Relaxed structures from a DFT study of V on Ti's site at the prismatic ⟨a⟩ edge dislocation in Ti (P63/mmc)

They can include metastable forms and reference structures, such as a clean host or a free molecule. Learned potentials proposed many of the starting structures, and made any amorphous part.

The defect in the dipole's cell (Ti647V), relaxed in PBEsol with the first 420 atoms held:
648
Lattice="39.0903 0 0 1.3669 30.2865 0 0 0 9.1859" pbc="T T T"
Ti 26.39 1.419 0.001
Ti 32.385 1.411 0.001
Ti 23.411 1.481 0.001
Ti 35.373 1.464 0.001
Ti 38.375 1.549 0.001
Ti 20.424 1.571 0.001
Ti 2.349 1.72 0.001
Ti 17.387 1.731 0.001
Ti 5.351 1.794 0.001
Ti 8.366 1.8 0.001
Ti 11.387 1.804 0.001
Ti 14.396 1.802 0.001
Ti 24.913 3.932 0.001
Ti 27.893 3.876 0.001
Ti 30.874 3.868 0.001
Ti 33.861 3.909 0.001
Ti 21.937 4.013 0.001
Ti 36.849 3.979 0.001
Ti 0.764 4.079 0.001
Ti 18.945 4.115 0.001
Ti 3.854 4.269 0.001
Ti 6.862 4.295 0.001
Ti 9.87 4.295 0.001
Ti 12.877 4.305 0.001
Ti 15.878 4.289 0.001
Ti 26.432 6.398 0.001
Ti 29.382 6.362 0.001
Ti 32.337 6.375 0.001
Ti 35.302 6.436 0.001
Ti 23.477 6.478 0.001
Ti 38.282 6.525 0.001
Ti 2.228 6.642 0.002
Ti 20.506 6.574 0.001
Ti 17.483 6.685 0.001
Ti 5.391 6.898 0.001
Ti 8.375 6.884 0.002
Ti 11.351 6.891 0.001
Ti 14.333 6.92 0.001
Ti 27.943 8.894 0.002
Ti 30.827 8.877 0.002
Ti 33.71 8.913 0.002
Ti 25.071 8.961 0.001
Ti 36.578 9 0.001
Ti 22.211 9.059 0.001
Ti 39.423 9.109 0.001
Ti 19.377 9.171 0.001
Ti 3.113 9.296 0.001
Ti 16.602 9.344 0.001
Ti 5.839 9.607 0.001
Ti 8.523 9.632 0
Ti 11.192 9.638 0.001
Ti 13.875 9.627 0
Ti 20.923 11.703 0.001
Ti 1.561 11.802 0.001
Ti 18.141 11.864 0.001
Ti 4.327 12.024 0.001
Ti 15.372 12.058 0
Ti 7.117 12.158 0
Ti 9.85 12.176 0
Ti 12.583 12.172 0
Ti 19.621 14.385 0.001
Ti 2.85 14.49 0
Ti 16.836 14.532 0
Ti 5.649 14.619 0
Ti 14.035 14.642 0
Ti 8.451 14.713 0
Ti 11.234 14.721 0
Ti 18.288 17.035 0.001
Ti 4.19 17.102 0
Ti 15.478 17.134 0
Ti 7.008 17.199 0
Ti 12.66 17.216 0
Ti 9.834 17.254 0
Ti 16.933 19.626 0.001
Ti 5.546 19.679 0
Ti 8.393 19.742 0
Ti 14.098 19.705 0
Ti 11.25 19.751 0
Ti 4.048 22.139 0
Ti 18.423 22.095 0.001
Ti 6.919 22.209 0
Ti 9.806 22.24 0
Ti 12.693 22.23 0
Ti 15.567 22.177 0
Ti 17.145 24.63 0.001
Ti 5.343 24.656 0.001
Ti 8.299 24.703 0.001
Ti 11.252 24.716 0.001
Ti 14.201 24.69 0
Ti 3.774 27.076 0.001
Ti 6.763 27.138 0.001
Ti 15.732 27.129 0.001
Ti 18.709 27.059 0.001
Ti 9.754 27.17 0.001
Ti 12.748 27.167 0.001
Ti 23.264 29.322 0.001
Ti 38.268 29.313 0.001
Ti 2.236 29.48 0.001
Ti 20.234 29.476 0.001
Ti 5.241 29.573 0.001
Ti 8.236 29.614 0.001
Ti 11.249 29.623 0.001
Ti 14.257 29.614 0.001
Ti 17.243 29.571 0.001
Ti 21.884 0.766 2.297
Ti 36.899 0.769 2.298
Ti 0.867 0.935 2.298
Ti 18.854 0.921 2.297
Ti 3.864 1.004 2.298
Ti 6.856 1.041 2.298
Ti 9.875 1.048 2.298
Ti 12.889 1.037 2.298
Ti 15.872 0.995 2.297
Ti 26.385 3.129 2.298
Ti 29.379 3.104 2.298
Ti 32.376 3.125 2.298
Ti 23.403 3.187 2.298
Ti 35.368 3.178 2.298
Ti 20.412 3.292 2.297
Ti 38.373 3.281 2.298
Ti 2.346 3.454 2.298
Ti 5.339 3.489 2.298
Ti 8.357 3.471 2.298
Ti 11.383 3.473 2.298
Ti 14.395 3.491 2.297
Ti 17.376 3.454 2.297
Ti 24.949 5.619 2.298
Ti 27.9 5.572 2.298
Ti 30.854 5.567 2.298
Ti 33.814 5.604 2.298
Ti 22 5.694 2.297
Ti 36.776 5.669 2.298
Ti 0.678 5.772 2.298
Ti 19.022 5.796 2.297
Ti 3.771 5.925 2.298
Ti 6.843 5.861 2.298
Ti 9.865 5.852 2.298
Ti 12.887 5.869 2.298
Ti 15.95 5.94 2.297
Ti 29.377 8.042 2.298
Ti 23.627 8.146 2.298
Ti 26.494 8.072 2.298
Ti 32.266 8.056 2.298
Ti 35.148 8.111 2.298
Ti 20.787 8.239 2.297
Ti 38.002 8.199 2.298
Ti 1.756 8.311 2.298
Ti 7.156 8.42 2.299
Ti 9.861 8.409 2.297
Ti 12.566 8.43 2.298
Ti 17.958 8.35 2.297
Ti 4.507 8.522 2.297
Ti 15.214 8.545 2.297
Ti 22.278 10.708 2.297
Ti 36.501 10.655 2.298
Ti 19.467 10.822 2.297
Ti 39.325 10.765 2.298
Ti 3.027 10.933 2.298
Ti 8.491 11.031 2.296
Ti 11.216 11.036 2.297
Ti 16.682 10.976 2.297
Ti 5.783 11.106 2.297
Ti 13.925 11.126 2.296
Ti 20.94 13.322 2.297
Ti 1.539 13.408 2.297
Ti 18.159 13.468 2.297
Ti 4.312 13.583 2.297
Ti 15.382 13.616 2.296
Ti 7.101 13.678 2.296
Ti 9.845 13.676 2.296
Ti 12.59 13.691 2.296
Ti 19.62 15.993 2.297
Ti 2.842 16.089 2.297
Ti 16.836 16.133 2.297
Ti 5.642 16.208 2.297
Ti 14.029 16.231 2.296
Ti 8.444 16.283 2.297
Ti 11.225 16.29 2.296
Ti 4.16 18.729 2.297
Ti 18.306 18.656 2.297
Ti 6.988 18.82 2.297
Ti 12.653 18.835 2.297
Ti 15.484 18.76 2.297
Ti 9.82 18.866 2.297
Ti 5.482 21.335 2.297
Ti 16.987 21.277 2.297
Ti 8.358 21.395 2.297
Ti 11.242 21.402 2.297
Ti 14.12 21.357 2.297
Ti 3.851 23.811 2.297
Ti 15.668 23.847 2.297
Ti 18.626 23.76 2.297
Ti 6.816 23.886 2.297
Ti 9.772 23.919 2.297
Ti 12.721 23.905 2.297
Ti 20.179 26.227 2.297
Ti 2.291 26.268 2.297
Ti 5.279 26.346 2.297
Ti 17.201 26.312 2.297
Ti 8.265 26.399 2.297
Ti 11.247 26.414 2.297
Ti 14.226 26.38 2.297
Ti 21.695 28.668 2.297
Ti 39.85 28.698 2.297
Ti 3.764 28.789 2.297
Ti 6.75 28.849 2.297
Ti 15.731 28.833 2.297
Ti 18.706 28.764 2.297
Ti 9.744 28.885 2.297
Ti 12.745 28.879 2.297
Ti 26.39 1.419 4.594
Ti 32.385 1.41 4.594
Ti 23.411 1.481 4.594
Ti 35.373 1.464 4.594
Ti 38.375 1.549 4.594
Ti 20.424 1.571 4.594
Ti 2.349 1.72 4.594
Ti 17.387 1.73 4.594
Ti 5.351 1.794 4.594
Ti 8.366 1.8 4.594
Ti 11.387 1.803 4.594
Ti 14.396 1.802 4.594
Ti 24.913 3.932 4.594
Ti 27.893 3.875 4.594
Ti 30.874 3.868 4.594
Ti 33.861 3.909 4.594
Ti 21.937 4.013 4.594
Ti 36.849 3.979 4.594
Ti 0.764 4.079 4.594
Ti 18.945 4.115 4.594
Ti 3.854 4.269 4.594
Ti 6.862 4.295 4.594
Ti 9.87 4.295 4.594
Ti 12.877 4.305 4.594
Ti 15.878 4.289 4.594
Ti 26.432 6.398 4.594
Ti 29.382 6.362 4.594
Ti 32.337 6.375 4.594
Ti 35.302 6.436 4.594
Ti 23.477 6.478 4.594
Ti 38.282 6.525 4.594
Ti 2.228 6.642 4.595
Ti 20.506 6.574 4.594
Ti 17.483 6.685 4.594
Ti 5.39 6.898 4.594
Ti 8.375 6.884 4.595
Ti 11.351 6.89 4.594
Ti 14.332 6.92 4.594
Ti 27.943 8.894 4.594
Ti 30.827 8.877 4.595
Ti 33.71 8.913 4.595
Ti 25.071 8.961 4.594
Ti 36.578 9 4.594
Ti 22.211 9.059 4.594
Ti 39.423 9.109 4.594
Ti 19.377 9.171 4.594
Ti 3.113 9.296 4.594
Ti 16.602 9.344 4.594
Ti 5.839 9.607 4.594
Ti 8.523 9.632 4.593
Ti 11.192 9.638 4.594
Ti 13.875 9.628 4.593
Ti 20.923 11.703 4.594
Ti 1.561 11.802 4.594
Ti 18.142 11.864 4.594
Ti 4.327 12.024 4.593
Ti 15.372 12.058 4.593
Ti 7.117 12.158 4.593
Ti 9.85 12.176 4.593
Ti 12.583 12.172 4.593
Ti 19.621 14.385 4.594
Ti 2.85 14.49 4.593
Ti 16.836 14.532 4.593
Ti 5.649 14.619 4.593
Ti 14.035 14.642 4.593
Ti 8.451 14.714 4.593
Ti 11.234 14.721 4.593
Ti 18.288 17.035 4.594
Ti 4.19 17.102 4.593
Ti 15.478 17.134 4.593
Ti 7.008 17.199 4.593
Ti 12.66 17.216 4.593
Ti 9.834 17.254 4.593
Ti 16.933 19.626 4.593
Ti 5.546 19.679 4.593
Ti 8.393 19.742 4.593
Ti 14.098 19.705 4.593
Ti 11.25 19.751 4.593
Ti 4.048 22.139 4.593
Ti 18.423 22.095 4.593
Ti 6.919 22.209 4.593
Ti 9.806 22.24 4.593
Ti 12.693 22.23 4.593
Ti 15.567 22.177 4.593
Ti 17.145 24.63 4.593
Ti 5.343 24.656 4.594
Ti 8.299 24.703 4.593
Ti 11.252 24.716 4.593
Ti 14.201 24.69 4.593
Ti 3.774 27.076 4.594
Ti 6.763 27.138 4.594
Ti 15.732 27.129 4.594
Ti 18.709 27.059 4.594
Ti 9.754 27.17 4.594
Ti 12.748 27.167 4.594
Ti 23.264 29.322 4.594
Ti 38.268 29.313 4.594
Ti 2.236 29.48 4.594
Ti 20.234 29.476 4.594
Ti 5.241 29.573 4.594
Ti 8.236 29.614 4.594
Ti 11.249 29.623 4.594
Ti 14.257 29.615 4.594
Ti 17.243 29.571 4.594
Ti 21.884 0.766 6.89
Ti 36.899 0.769 6.89
Ti 0.867 0.935 6.891
Ti 18.854 0.92 6.89
Ti 3.864 1.004 6.89
Ti 6.856 1.041 6.891
Ti 9.875 1.048 6.891
Ti 12.889 1.037 6.89
Ti 15.872 0.995 6.89
Ti 26.385 3.129 6.891
Ti 29.379 3.104 6.891
Ti 32.376 3.125 6.891
Ti 23.403 3.187 6.89
Ti 35.368 3.178 6.891
Ti 20.412 3.292 6.89
Ti 38.373 3.281 6.891
Ti 2.346 3.454 6.891
Ti 5.339 3.489 6.891
Ti 8.357 3.471 6.891
Ti 11.383 3.473 6.891
Ti 14.395 3.491 6.89
Ti 17.376 3.454 6.89
Ti 24.949 5.619 6.891
Ti 27.901 5.572 6.891
Ti 30.854 5.567 6.891
Ti 33.814 5.604 6.891
Ti 22 5.694 6.89
Ti 36.776 5.669 6.891
Ti 0.678 5.773 6.891
Ti 19.022 5.796 6.89
Ti 3.771 5.925 6.891
Ti 6.843 5.861 6.89
Ti 9.865 5.852 6.891
Ti 12.887 5.869 6.891
Ti 15.95 5.94 6.89
Ti 29.377 8.042 6.891
Ti 23.627 8.146 6.891
Ti 26.494 8.072 6.891
Ti 32.266 8.056 6.891
Ti 35.148 8.111 6.891
Ti 20.787 8.239 6.89
Ti 38.002 8.199 6.891
Ti 1.756 8.311 6.891
Ti 7.156 8.42 6.893
Ti 9.861 8.409 6.89
Ti 12.566 8.43 6.89
Ti 17.958 8.35 6.89
Ti 4.507 8.522 6.89
Ti 15.214 8.545 6.89
Ti 22.278 10.708 6.89
Ti 36.501 10.655 6.891
Ti 19.467 10.822 6.89
Ti 39.325 10.765 6.891
Ti 3.027 10.933 6.891
Ti 8.491 11.031 6.889
Ti 11.216 11.037 6.89
Ti 16.682 10.977 6.89
Ti 5.783 11.106 6.89
Ti 13.925 11.126 6.889
Ti 20.94 13.322 6.89
Ti 1.539 13.408 6.89
Ti 18.159 13.468 6.89
Ti 4.312 13.583 6.89
Ti 15.382 13.616 6.889
Ti 7.101 13.678 6.889
Ti 9.845 13.676 6.89
Ti 12.59 13.691 6.889
Ti 19.62 15.993 6.89
Ti 2.842 16.089 6.89
Ti 16.835 16.133 6.89
Ti 5.642 16.209 6.89
Ti 14.029 16.231 6.89
Ti 8.444 16.283 6.89
Ti 11.226 16.29 6.89
Ti 4.16 18.729 6.89
Ti 18.306 18.656 6.89
Ti 6.988 18.82 6.89
Ti 12.653 18.835 6.89
Ti 15.484 18.76 6.89
Ti 9.82 18.866 6.89
Ti 5.482 21.335 6.89
Ti 16.987 21.277 6.89
Ti 8.358 21.395 6.89
Ti 11.242 21.402 6.89
Ti 14.12 21.357 6.89
Ti 3.851 23.811 6.89
Ti 15.668 23.847 6.89
Ti 18.626 23.76 6.89
Ti 6.816 23.886 6.89
Ti 9.772 23.919 6.89
Ti 12.721 23.905 6.89
Ti 20.179 26.227 6.89
Ti 2.291 26.268 6.89
Ti 5.279 26.346 6.89
Ti 17.201 26.312 6.89
Ti 8.265 26.399 6.89
Ti 11.247 26.414 6.89
Ti 14.226 26.38 6.89
Ti 21.695 28.668 6.89
Ti 39.85 28.698 6.89
Ti 3.764 28.789 6.89
Ti 6.75 28.849 6.89
Ti 15.731 28.832 6.89
Ti 18.706 28.764 6.89
Ti 9.744 28.885 6.89
Ti 12.745 28.879 6.89
Ti 29.386 1.386 0
Ti 29.385 11.418 0
Ti 32.226 11.429 0
Ti 26.554 11.48 0.001
Ti 35.055 11.509 0.002
Ti 23.729 11.576 0.001
Ti 37.869 11.629 0.001
Ti 30.789 13.966 -0.001
Ti 25.19 14.105 0.001
Ti 36.385 14.147 0.001
Ti 22.401 14.232 0.002
Ti 39.162 14.314 0.002
Ti 26.636 16.628 0.007
Ti 34.92 16.659 0.007
Ti 23.86 16.761 0.001
Ti 37.691 16.823 0
Ti 21.082 16.904 -0.001
Ti 28.075 19.148 0.028
Ti 33.46 19.158 0.026
Ti 22.56 19.407 0.002
Ti 19.757 19.526 0.002
Ti 38.985 19.47 0.002
Ti 2.712 19.584 0.001
Ti 24.076 21.887 0.006
Ti 37.452 21.933 0.006
Ti 29.257 24.394 0.003
Ti 32.278 24.398 0.003
Ti 20.097 24.549 0.002
Ti 23.083 24.45 0.006
Ti 38.475 24.478 0.007
Ti 2.381 24.58 0.001
Ti 24.737 26.791 0.002
Ti 27.734 26.769 0.007
Ti 33.791 26.771 0.007
Ti 36.796 26.795 0.002
Ti 21.701 26.947 0.001
Ti 39.859 26.965 0.001
Ti 29.245 29.223 0.002
Ti 32.27 29.221 0.002
Ti 35.27 29.248 -0.001
Ti 26.251 29.252 -0.001
Ti 29.438 21.833 0.073
Ti 32.081 21.836 0.071
V 30.763 20.57 2.182
Ti 24.878 0.681 2.297
Ti 27.876 0.653 2.298
Ti 30.89 0.654 2.298
Ti 33.894 0.683 2.297
Ti 27.948 10.548 2.297
Ti 30.804 10.534 2.297
Ti 25.107 10.614 2.297
Ti 33.661 10.571 2.298
Ti 29.373 13.038 2.296
Ti 32.211 13.05 2.296
Ti 26.55 13.107 2.297
Ti 35.034 13.138 2.297
Ti 23.74 13.201 2.297
Ti 37.843 13.251 2.298
Ti 30.781 15.538 2.293
Ti 27.985 15.596 2.295
Ti 33.58 15.618 2.294
Ti 25.186 15.703 2.298
Ti 36.38 15.746 2.298
Ti 22.4 15.841 2.297
Ti 39.158 15.917 2.297
Ti 29.414 18.078 2.292
Ti 32.132 18.087 2.291
Ti 26.647 18.191 2.303
Ti 34.902 18.228 2.302
Ti 23.889 18.355 2.298
Ti 37.656 18.421 2.298
Ti 21.108 18.516 2.297
Ti 1.347 18.6 2.297
Ti 28.212 20.634 2.338
Ti 33.314 20.654 2.335
Ti 25.437 20.845 2.291
Ti 36.092 20.901 2.292
Ti 22.666 21.051 2.295
Ti 38.868 21.122 2.296
Ti 2.614 21.239 2.296
Ti 19.845 21.173 2.297
Ti 30.768 23.296 2.311
Ti 27.755 23.369 2.289
Ti 33.785 23.388 2.289
Ti 24.662 23.551 2.302
Ti 36.893 23.599 2.301
Ti 21.608 23.66 2.297
Ti 39.955 23.713 2.297
Ti 26.242 25.97 2.3
Ti 29.272 25.963 2.296
Ti 32.248 25.97 2.296
Ti 35.285 25.988 2.299
Ti 23.174 26.126 2.298
Ti 38.375 26.168 2.297
Ti 24.736 28.516 2.298
Ti 27.736 28.464 2.297
Ti 30.754 28.465 2.298
Ti 33.776 28.471 2.297
Ti 36.784 28.53 2.298
Ti 30.769 19.286 4.504
Ti 26.801 21.732 4.542
Ti 34.719 21.743 4.55
Ti 29.386 1.386 4.596
Ti 29.385 11.419 4.593
Ti 32.225 11.429 4.593
Ti 26.553 11.48 4.593
Ti 35.055 11.509 4.593
Ti 23.729 11.576 4.594
Ti 37.869 11.629 4.594
Ti 27.993 14.012 4.591
Ti 30.789 13.968 4.593
Ti 33.586 14.031 4.59
Ti 25.19 14.105 4.595
Ti 36.385 14.147 4.595
Ti 22.401 14.232 4.593
Ti 39.161 14.314 4.593
Ti 26.637 16.628 4.59
Ti 29.418 16.563 4.59
Ti 32.137 16.569 4.588
Ti 34.919 16.659 4.589
Ti 23.859 16.761 4.595
Ti 37.692 16.823 4.595
Ti 21.082 16.904 4.595
Ti 1.382 16.986 4.595
Ti 28.07 19.14 4.608
Ti 33.466 19.15 4.605
Ti 25.333 19.257 4.606
Ti 36.205 19.303 4.606
Ti 22.56 19.408 4.592
Ti 19.757 19.526 4.593
Ti 38.985 19.47 4.591
Ti 2.712 19.584 4.593
Ti 24.077 21.887 4.589
Ti 37.452 21.931 4.589
Ti 1.197 22.044 4.594
Ti 21.26 21.999 4.594
Ti 26.19 24.334 4.605
Ti 35.353 24.342 4.606
Ti 29.257 24.395 4.58
Ti 32.275 24.401 4.58
Ti 20.097 24.549 4.593
Ti 23.084 24.45 4.59
Ti 38.475 24.478 4.588
Ti 2.381 24.58 4.593
Ti 24.737 26.791 4.595
Ti 27.734 26.77 4.589
Ti 30.76 26.798 4.604
Ti 33.79 26.771 4.588
Ti 36.796 26.793 4.595
Ti 21.701 26.947 4.594
Ti 39.858 26.965 4.594
Ti 29.244 29.224 4.594
Ti 32.269 29.221 4.594
Ti 35.27 29.248 4.595
Ti 26.251 29.252 4.595
Ti 29.423 21.849 4.654
Ti 32.097 21.856 4.656
Ti 30.763 20.616 6.836
Ti 24.878 0.681 6.89
Ti 27.871 0.652 6.891
Ti 30.895 0.652 6.891
Ti 33.894 0.684 6.891
Ti 27.948 10.547 6.89
Ti 30.805 10.534 6.89
Ti 25.107 10.613 6.89
Ti 33.661 10.571 6.89
Ti 29.372 13.037 6.889
Ti 32.211 13.05 6.888
Ti 26.55 13.104 6.89
Ti 35.034 13.135 6.89
Ti 23.739 13.201 6.89
Ti 37.844 13.25 6.89
Ti 30.782 15.54 6.888
Ti 27.979 15.594 6.885
Ti 33.586 15.616 6.885
Ti 25.187 15.702 6.891
Ti 36.377 15.745 6.891
Ti 22.401 15.836 6.89
Ti 39.157 15.912 6.89
Ti 29.416 18.081 6.879
Ti 32.129 18.088 6.878
Ti 26.651 18.166 6.898
Ti 34.899 18.2 6.897
Ti 23.877 18.354 6.891
Ti 37.669 18.422 6.891
Ti 21.106 18.522 6.89
Ti 1.349 18.606 6.89
Ti 28.115 20.608 6.923
Ti 33.414 20.625 6.919
Ti 25.428 20.888 6.885
Ti 36.099 20.948 6.886
Ti 22.669 21.052 6.888
Ti 38.865 21.12 6.889
Ti 2.617 21.239 6.889
Ti 19.843 21.173 6.89
Ti 27.79 23.334 6.886
Ti 33.743 23.349 6.885
Ti 30.766 23.387 6.902
Ti 24.63 23.558 6.895
Ti 36.927 23.608 6.893
Ti 21.607 23.665 6.89
Ti 39.954 23.719 6.89
Ti 26.245 25.978 6.893
Ti 29.246 25.957 6.89
Ti 32.275 25.964 6.89
Ti 35.28 25.995 6.892
Ti 23.175 26.122 6.891
Ti 38.374 26.164 6.891
Ti 24.732 28.516 6.891
Ti 27.739 28.458 6.89
Ti 30.754 28.474 6.892
Ti 33.773 28.464 6.89
Ti 36.788 28.53 6.89
Ti 30.768 19.213 9.15
Ti 27.992 14.012 9.184
Ti 33.586 14.032 9.184
Ti 29.412 16.56 9.178
Ti 32.143 16.566 9.178
Ti 1.382 16.986 9.185
Ti 25.334 19.259 9.174
Ti 36.204 19.305 9.173
Ti 26.8 21.731 9.175
Ti 34.717 21.742 9.182
Ti 1.197 22.045 9.184
Ti 21.26 21.999 9.184
Ti 26.188 24.335 9.181
Ti 35.358 24.342 9.178
Ti 30.761 26.796 9.18
